Relaxed structures: amorphous Ta58Pb31Al11 oxide

A learned potential made each cell by melting and quenching, and DFT then relaxed it at 0 K.

A cell of the glass, with its volume free (Al4O67Pb11Ta20), relaxed in r2SCAN+rVV10:
102
Lattice="11.7063 0 0 0 11.7063 0 0 0 11.7063" pbc="T T T"
O 3.011 5.682 0.073
O 2.147 1.915 0.645
O 7.348 3.695 0.63
O 7.464 7.771 0.749
O 3.191 11.126 0.68
O 9.354 5.53 0.756
O 9.54 1.477 0.874
Al 7.186 9.532 0.923
Ta 7.295 5.695 0.979
O 4.908 1.407 1.079
O 5.467 5.805 1.338
O 3.509 7.68 1.558
O 8.304 10.687 1.628
Ta 10.239 11.084 1.574
O 5.751 10.042 1.748
O 0.363 0.131 1.814
O 3.651 3.83 1.94
Ta 3.6 5.806 2.131
O 10.72 9.392 2.144
Ta 4.384 11.236 2.14
Pb 1.667 9.194 2.204
Ta 1.317 1.545 2.541
O 1.745 5.787 2.482
O 0.526 3.269 2.67
Ta 4.694 2.554 2.816
Pb 7.693 0.956 2.886
O 3.137 1.113 2.869
Pb 9.662 4.001 2.875
O 7.771 5.648 2.881
O 6.227 3.506 3.294
O 3.444 10.206 3.41
O 9.938 0.234 3.463
O 5.405 0.663 3.484
Al 0.849 4.793 3.595
O 10.971 5.493 3.784
O 4.128 5.658 4
Pb 10.223 7.656 4.018
O 0.841 8.277 4.156
O 1.135 1.082 4.378
Pb 4.833 8.468 4.482
O 3.961 2.793 4.576
Ta 6.984 4.91 4.578
O 7.818 11.454 4.791
O 8.414 3.956 5.043
O 1.821 4.39 4.978
O 10.788 9.856 5.348
Ta 9.771 11.391 5.337
Pb 3.852 0.49 5.375
O 7.22 6.666 5.395
Ta 3.566 4.47 5.636
O 5.505 10.278 5.728
O 2.921 8.58 5.787
O 5.608 4.434 5.863
Ta 0.983 8.919 5.927
Al 0.807 0.748 6.055
O 10.794 0.973 6.169
O 11.247 7.588 6.414
O 1.268 10.75 6.415
Ta 6.812 11.331 6.512
O 5.979 1.261 6.579
O 3.162 5.956 6.767
O 5.177 7.678 6.794
O 8.731 11.167 7.004
O 1.721 1.6 7.238
O 3.701 3.382 7.34
Ta 6.929 7.102 7.314
O 8.612 8.111 7.294
Ta 3.385 7.634 7.607
O 1.556 8.247 7.77
Pb 6.021 3.297 7.967
O 7.063 5.461 7.992
Ta 10.26 7.641 8.039
O 6.579 10.709 8.349
O 10.148 5.849 8.55
O 3.957 9.422 8.552
Ta 2.544 2.49 8.695
O 6.546 8.034 9.046
O 11.047 9.057 8.986
Pb 1.543 10.255 9.119
O 1.427 3.708 9.383
O 3.54 6.875 9.354
Pb 8.868 11.055 9.55
Ta 5.44 9.876 9.66
O 2.245 0.857 9.815
O 4.073 2.53 10.024
O 9.226 7.627 10.125
O 7.759 1.362 10.263
O 9.596 3.676 10.368
O 4.776 11.436 10.399
Ta 9.662 5.625 10.498
Al 7.479 7.786 10.561
O 7.513 5.93 10.727
O 7.249 9.701 10.836
O 11.419 6.024 10.899
O 1.9 8.57 10.97
O 4.936 8.536 11.051
Ta 3.368 7.482 11.185
Ta 3.537 1.128 11.275
Ta 8.536 2.519 11.423
Pb 11.145 8.444 11.403
O 10.451 10.751 11.443
Pb 1.169 4.28 11.621

A cell of the glass, with its volume free (Al4O66Pb10Ta20), relaxed in r2SCAN+rVV10:
100
Lattice="11.4767 0 0 0 11.4767 0 0 0 11.4767" pbc="T T T"
Pb 4.866 4.892 0.119
O 1.169 2.029 0.432
Ta 5.126 1.162 0.539
O 4.92 8.257 0.483
O 3.177 0.244 0.601
O 3.971 2.736 0.657
Ta 3.619 9.836 0.695
O 2.823 5.873 0.779
O 8.666 5.935 0.838
O 5.542 10.757 0.821
O 1.927 9.087 0.933
Pb 7.656 9.932 0.891
O 10.014 3.689 1.078
O 0.203 5.737 1.22
O 6.703 1.755 1.366
Ta 2.441 1.931 1.782
Ta 9.963 5.144 2.24
O 7.167 8.181 2.276
O 2.214 3.676 2.445
Ta 1.737 5.54 2.366
O 4.103 1.077 2.731
O 10.086 7.25 2.741
O 4.107 9.656 2.774
Pb 5.118 7.449 2.899
Pb 0.521 9.122 2.908
O 1.388 0.906 3.013
Al 7.165 1.566 3.043
O 8.815 0.916 3.118
O 1.802 7.31 3.158
O 8.248 5.643 3.422
O 0.176 5.141 3.582
Ta 8.448 7.594 3.628
O 9.104 9.515 3.615
O 6.926 3.139 3.736
O 9.743 3.745 3.686
O 6.32 0.219 3.785
Ta 4.539 11.1 3.934
O 2.854 5.476 4.262
Ta 9.327 11.164 4.412
O 6.567 7.561 4.744
O 11.153 11.237 4.725
Ta 8.164 4.008 4.822
Ta 1.267 1.165 4.965
O 2.615 2.496 5.008
Al 11.129 4.168 4.99
O 1.989 8.883 5.091
O 3.024 11.429 5.059
O 11.446 2.458 5.214
Ta 1.833 7.024 5.244
Al 2.788 4.139 5.432
O 8.881 7.346 5.518
O 5.172 9.982 5.532
O 8.402 2.381 5.829
O 0.055 7.13 5.786
O 7.006 5.066 5.894
O 8.162 11.052 5.861
O 9.822 4.907 5.955
O 1.176 4.686 6.084
Ta 7.028 6.884 6.508
O 3.919 4.36 6.749
O 1.191 0.519 6.847
O 2.891 6.915 6.77
O 6.141 0.704 6.946
Pb 2.671 10.046 6.914
Ta 10.086 6.693 7.049
Ta 6.319 10.24 7.031
Ta 8.083 1.202 7.299
O 7.464 8.714 7.273
O 9.952 0.889 7.605
O 5.478 6.793 7.555
O 10.096 8.515 7.799
Al 0.94 4.632 7.855
O 8.347 6.369 7.901
Ta 3.958 5.671 8.125
Pb 4.984 2.306 8.337
O 0.857 2.956 8.317
O 11.125 5.726 8.27
O 5.199 9.553 8.35
Ta 0.165 1.207 8.394
O 7.814 10.927 8.363
O 7.454 2.439 8.513
O 2.194 5.323 8.859
Ta 8.827 9.289 9.034
O 4.796 4.466 9.358
O 1.03 11.453 9.474
O 3.89 7.086 9.613
O 8.877 4.49 9.991
Ta 5.278 8.37 10.046
O 10.588 1.788 10.076
O 9.775 10.384 10.097
O 9.304 7.68 10.16
O 7.1 9.129 10.201
O 5.615 1.344 10.284
O 3.754 9.636 10.313
O 6.439 6.614 10.366
Ta 8.286 6.165 10.514
Pb 1.724 7.091 10.581
Pb 8.406 2.409 10.711
Pb 0.067 3.781 10.873
Pb 11.452 0.002 11.416

A cell of the glass, with its volume free (Al4O67Pb11Ta20), relaxed in r2SCAN+rVV10:
102
Lattice="11.7178 0 0 0 11.7178 0 0 0 11.7178" pbc="T T T"
O 1.466 3.076 0.066
Pb 8.048 8.178 0.068
O 3.304 1.052 0.239
O 5.605 8.916 0.264
Al 4.645 0.138 0.781
O 3.651 5.382 0.997
O 6.61 3.372 1.052
O 9.859 10.931 1.056
O 8.457 5.345 1.248
Pb 11.562 3.795 1.423
O 3.088 7.859 1.422
O 3.924 10.515 1.646
O 0.81 0.944 1.691
Pb 4.29 3.293 1.782
Ta 4.688 8.737 2.006
Pb 7.568 1.544 2.091
O 5.406 0.802 2.231
O 1.345 5.175 2.329
O 6.072 7.333 2.3
Pb 11.167 8.422 2.291
Ta 2.867 6.28 2.562
Ta 8.8 5.577 3.023
O 10.662 5.936 3.18
O 8.576 7.485 3.23
Al 4.506 11.391 3.308
O 9.269 3.661 3.437
O 4.389 5.047 3.416
O 1.166 7.405 3.412
Ta 0.958 0.327 3.494
O 2.889 0.45 3.456
O 0.616 10.277 3.5
O 5.262 9.813 3.572
O 4.016 7.558 3.702
O 7.104 5.228 3.839
O 10.976 1.276 3.966
Ta 5.707 6.515 4.019
O 6.891 2.184 4.115
Al 0.543 5.706 4.055
O 0.227 3.927 4.32
O 3.014 2.926 4.358
O 2.322 5.644 4.64
O 7.926 10.037 4.551
Ta 10.427 2.955 4.691
O 10.481 8.741 4.741
Ta 8.663 8.336 4.979
O 4.689 0.208 5.074
O 6.691 7.596 5.252
O 1.409 0.755 5.4
Ta 3.242 1.381 5.439
Ta 3.566 4.492 5.438
Pb 0.965 8.611 5.414
Pb 9.482 11.472 5.615
O 4.984 5.71 5.832
O 0.075 6.363 5.772
O 9.042 2.115 5.865
Ta 6.757 2.343 5.915
O 4.894 2.845 5.989
O 9.073 6.549 6.012
Pb 6.034 10.132 5.966
O 7.566 4.09 6.365
O 10.405 4.067 6.378
O 7.169 0.481 6.471
O 8.351 8.96 6.859
O 2.576 4.071 6.983
Ta 10.574 5.878 7.11
O 3.059 1.44 7.342
Pb 6.995 6.131 7.251
Al 8.939 3.297 7.357
O 11.204 9.31 7.537
O 9.168 11.15 7.943
O 7.339 2.399 8.072
Ta 9.588 9.206 8.31
O 9.735 1.99 8.402
Ta 2.278 2.831 8.525
O 9.541 7.255 8.51
Ta 7.86 0.645 8.621
O 9.554 4.59 8.554
O 11.693 6.148 8.649
O 0.441 3.241 8.84
O 6.338 11.302 8.844
Pb 1.894 10.686 9.036
O 1.954 1.199 9.634
O 3.984 9.814 9.644
O 3.356 3.714 9.664
Ta 10.477 3.024 9.793
O 7.218 8.92 9.785
Ta 10.338 6.252 10.13
O 9.923 9.741 10.161
Ta 5.722 10.024 10.247
O 8.62 0.428 10.371
Pb 3.849 5.789 10.528
O 5.938 4.989 10.577
O 8.432 6.113 10.627
O 8.629 3.238 10.68
O 10.925 4.606 10.93
O 10.998 1.628 11.002
O 0.559 11.171 10.993
Ta 10.276 11.36 11.113
Ta 7.476 4.479 11.445
O 10.825 7.426 11.39
O 5.884 11.514 11.381
Ta 1.494 1.257 11.587

A cell of the glass, with its volume free (Al4O67Pb11Ta20), relaxed in r2SCAN+rVV10:
102
Lattice="11.6037 0 0 0 11.6037 0 0 0 11.6037" pbc="T T T"
O 10.004 4.599 0.074
O 10.308 7.149 0.347
O 7.998 8.422 0.37
Ta 1.095 10.019 0.529
O 7.958 2.344 0.614
Pb 10.118 1.276 0.681
Ta 9.75 8.993 0.949
O 2.992 5.927 1.016
O 0.826 0.13 1.078
O 6.001 4.042 1.094
O 9.036 10.875 1.308
Pb 5.01 10.579 1.402
O 5.185 1.247 1.56
Ta 10.376 5.47 1.65
Pb 5.335 6.173 1.722
O 2.55 9.595 1.803
Ta 6.55 2.401 1.951
O 11.468 9.067 2.002
O 1.799 3.362 2.06
O 0.519 5.971 2.096
O 8.806 6.216 2.425
Ta 2.118 4.991 2.746
O 7.737 1.028 2.841
O 10.577 1.368 2.901
O 10.228 4.054 2.944
O 9.227 8.942 2.876
O 6.671 9.937 2.961
Pb 1.667 1.203 3.114
Ta 8.236 10.842 3.1
O 3.984 5.014 3.216
O 4.104 10.799 3.559
O 6.611 6.838 3.715
Ta 2.522 9.352 3.733
O 6.333 2.998 3.789
O 0.905 10.567 3.792
O 4.022 8.039 3.874
Ta 11.022 9.224 4.026
O 1.163 8.114 4.14
Ta 10.301 2.666 4.237
Ta 8.53 6.672 4.276
O 1.546 4.831 4.538
O 10.265 7.479 4.572
O 9.51 10.619 4.575
O 0.451 2.327 4.857
Ta 5.509 7.733 5.029
O 6.505 0.278 5.063
Al 7.036 1.985 5.076
O 8.796 1.999 5.152
Pb 4.506 3.995 5.235
O 8.513 5.087 5.162
Ta 4.796 11.169 5.327
O 3.783 1.227 5.351
O 2.823 10.053 5.567
O 7.594 7.796 5.694
Al 0.902 3.872 5.899
O 5.467 9.423 5.882
O 10.633 3.928 5.975
O 11.412 9.694 5.967
O 4.901 6.427 6.138
O 6.235 2.673 6.48
O 2.301 2.963 6.571
Al 1.377 10.231 6.558
Pb 0.518 7.033 6.805
Pb 9.72 11.205 6.826
O 9.821 6.594 7.027
O 1.361 0.278 7.138
Ta 2.919 1.304 7.165
Ta 9.181 4.583 7.193
O 1.009 4.931 7.382
O 4.466 11.546 7.366
Ta 8.28 7.618 7.514
O 7.594 5.578 7.62
O 8.913 9.331 7.677
O 8.524 2.983 7.907
O 1.645 9.224 7.954
Al 6.876 2.352 8.074
O 6.965 0.6 8.324
O 6.552 7.851 8.408
Pb 5.177 5.821 8.488
O 3.149 1.923 8.887
O 10.096 4.853 8.91
Ta 5.617 11.084 9.048
Pb 1.142 3.577 9.105
O 11.473 7.393 9.098
O 4.318 9.556 9.134
O 6.048 3.152 9.423
O 3.172 7.122 9.364
Ta 2.611 8.997 9.5
O 8.718 7.204 9.644
O 3.024 4.637 10.016
Ta 10.492 6.298 10.107
O 6.745 9.937 10.12
Ta 7.073 8.082 10.332
O 4.954 0.405 10.407
O 2.118 10.523 10.583
O 0.611 5.471 10.732
Pb 4.229 2.595 10.798
O 5.792 6.873 10.833
Pb 7.571 4.151 10.863
Ta 2.335 6.184 10.89
O 1.781 8.116 11.167
O 10.901 9.81 11.279

A cell of the glass, with its volume free (Al3O68Pb11Ta21), relaxed in r2SCAN+rVV10:
103
Lattice="11.5291 0 0 0 11.5291 0 0 0 11.5291" pbc="T T T"
Pb 1.271 3.916 0.059
O 5.24 7.289 0.244
O 0.167 8.464 0.232
Pb 8.481 3.137 0.308
O 10.518 11.109 0.415
O 5.373 9.767 0.478
O 7.146 5.444 0.78
Ta 7.807 7.196 0.879
O 2.219 1.745 1.133
Pb 5.726 1.098 1.236
O 9.518 7.01 1.342
O 4.414 4.504 1.598
O 2.15 6.041 1.791
O 11.244 4.566 1.923
O 3.086 8.984 1.882
Ta 4.933 8.496 1.965
O 6.904 2.99 2.155
O 6.979 8.176 2.248
O 9.432 2.138 2.293
Pb 11.5 7.059 2.602
Pb 10.333 11.411 2.606
O 3.693 0.363 2.917
O 4.561 6.88 2.887
O 7.294 0.489 3.005
Ta 3.387 5.262 3.018
Ta 2.198 1.53 3.093
O 0.241 1.763 3.107
O 1.352 11.073 3.127
Ta 10.717 3.359 3.195
O 2.526 3.48 3.277
O 4.988 9.637 3.486
Ta 7.745 2.28 3.64
Ta 2.887 10.074 3.559
O 9.002 3.924 3.992
O 4.842 4.884 4.499
O 10.287 6.366 4.48
O 2.133 8.577 4.528
Pb 6.949 10.47 4.558
O 2.378 5.974 4.653
Pb 6.352 6.64 4.683
O 9.024 1.132 4.898
O 2.4 1.48 5.046
O 11.32 3.815 4.954
O 5.604 0.575 5.114
O 6.783 2.955 5.078
O 3.219 10.68 5.348
Ta 9.773 5.065 5.632
Al 5.441 3.813 5.761
Pb 1.955 3.771 5.886
O 4.649 7.738 5.895
Ta 4.045 0.741 6.02
Ta 2.557 7.353 5.991
O 8.089 5.744 6.142
O 4.258 2.648 6.222
O 9.948 9.419 6.646
Ta 9.188 1.376 6.743
O 9.051 3.243 6.804
O 0.845 7.426 6.825
O 10.963 1.072 7.034
O 5.761 4.809 7.211
Pb 0.649 10.229 7.158
O 10.648 5.507 7.299
O 6.94 8.759 7.343
O 2.956 8.867 7.309
O 5.1 10.762 7.251
O 3.186 6.061 7.404
Ta 4.842 8.832 7.475
O 8.2 11.35 7.492
O 1.137 2.761 7.944
Ta 8.694 9.256 7.935
O 3.494 0.876 8.029
Pb 7.965 4.92 8.279
Ta 11.267 7.038 8.391
Ta 4.476 5.327 8.633
O 9.379 7.546 8.591
Al 2.689 2.323 8.666
O 3.785 3.605 8.687
O 5.068 7.488 8.897
O 6.455 1.236 8.992
O 9.342 1.623 8.987
O 0.195 8.872 9.037
Ta 4.991 0.044 9.122
Ta 11.403 1.812 9.068
O 0.118 11.504 9.292
O 4.348 9.704 9.425
O 9.256 10.23 9.58
Ta 8.085 0.299 9.664
O 6.129 5.35 9.732
O 6.624 10.404 9.723
O 0.562 6.176 9.769
O 1.795 1.794 10.072
O 10.994 2.897 10.537
O 3.758 5.356 10.527
Ta 5.726 8.688 10.484
O 4.113 0.618 10.676
O 7.569 8.138 10.749
Ta 11.511 10.053 10.795
O 5.856 3.101 11.217
Pb 2.16 7.427 11.234
O 1.713 10.652 11.226
Al 2.448 0.692 11.283
O 7.896 0.905 11.394
Ta 5.399 4.822 11.521

A cell of the glass, with its volume free (Al4O67Pb11Ta20), relaxed in r2SCAN+rVV10:
102
Lattice="11.3804 0 0 0 11.3804 0 0 0 11.3804" pbc="T T T"
O 9.874 1.49 0.325
O 4.644 2.497 0.305
O 8.621 7.803 0.474
O 11.032 7.562 0.973
O 5.048 11.353 0.957
O 2.507 6.851 1.287
Ta 9.698 6.185 1.477
O 7.408 0.983 1.645
Pb 7.21 9.786 1.612
O 5.065 5.821 1.711
Ta 3.027 8.621 1.691
O 2.538 4.186 1.847
Pb 1.668 2.089 1.941
O 7.867 5.689 1.897
Ta 5.515 1.517 1.997
Ta 9.488 0.912 2.058
O 1.76 9.824 2.194
O 4.844 8.873 2.261
O 9.322 10.468 2.313
O 6.208 3.317 2.351
O 10.881 5.261 2.563
Ta 3.348 5.592 2.586
O 11.181 0.843 2.884
O 3.713 1.545 2.924
Ta 6.399 5.071 3.106
O 8.939 2.253 3.412
O 3.216 7.642 3.619
O 5.808 0.803 3.788
O 6.9 9.31 3.823
Pb 0.061 10.13 3.798
O 4.59 4.788 3.949
O 0.901 3.049 3.97
Al 0.435 4.739 3.967
O 6.199 6.883 4.018
O 9.081 7.405 4.101
Ta 4.992 8.625 4.244
O 2.036 5.511 4.283
O 7.658 4.612 4.492
O 4.165 10.249 4.592
O 1.967 0.362 4.785
Ta 3.953 0.823 4.755
O 0.257 7.204 4.794
Al 7.487 7.871 4.797
Ta 9.002 3.236 4.967
O 10.363 4.843 5.066
Ta 2.114 7.31 5.432
Pb 7.251 0.145 5.535
O 3.055 2.358 5.451
Ta 0.94 1.925 5.633
Ta 10.007 6.724 5.628
O 10.475 2.343 5.802
O 4.075 7.598 5.832
O 6.173 8.736 5.919
O 1.73 9.091 5.911
O 7.846 2.418 6.126
Pb 3.649 4.407 6.077
O 11.362 11.33 6.081
O 5.313 1.229 6.187
O 8.07 7.055 6.343
O 1.3 3.58 6.786
O 10.224 8.171 6.935
O 1.999 6.434 7.035
Ta 1.539 10.701 6.983
O 3.441 11.178 6.998
O 5.594 5.815 7.337
Ta 5.368 7.61 7.39
O 1.381 1.306 7.518
O 9.825 5.731 7.509
Pb 7.157 4.154 7.881
O 6.331 10.898 8.021
Ta 4.845 0.678 8.059
Ta 8.823 7.56 8.165
O 6.976 8.305 8.335
O 3.557 2.333 8.469
Ta 1.68 3.022 8.64
O 4.115 7.875 8.7
O 1.207 10.105 8.691
O 5.882 2.196 8.962
O 9.242 3.385 9.185
O 0.479 4.567 9.159
O 8.213 6.119 9.345
Pb 2.191 6.738 9.336
Al 7.266 10.034 9.321
Pb 10.166 0.49 9.424
Ta 10.063 5.015 9.355
O 8.929 9.171 9.375
O 10.58 7.235 9.537
O 2.958 4.331 9.639
O 4.127 11.317 9.674
O 8.009 0.163 9.999
O 1.006 1.945 9.978
Ta 4.573 3.297 10.014
O 5.8 4.657 10.015
O 6.183 9.429 10.564
Pb 1.758 11.112 10.698
Pb 7.736 2.203 10.884
Ta 10.173 8.49 10.92
Pb 6.422 6.782 11.029
O 10.918 10.183 10.999
Al 4.756 10.304 10.958
O 9.888 5.171 11.322
O 3.395 9.222 11.31
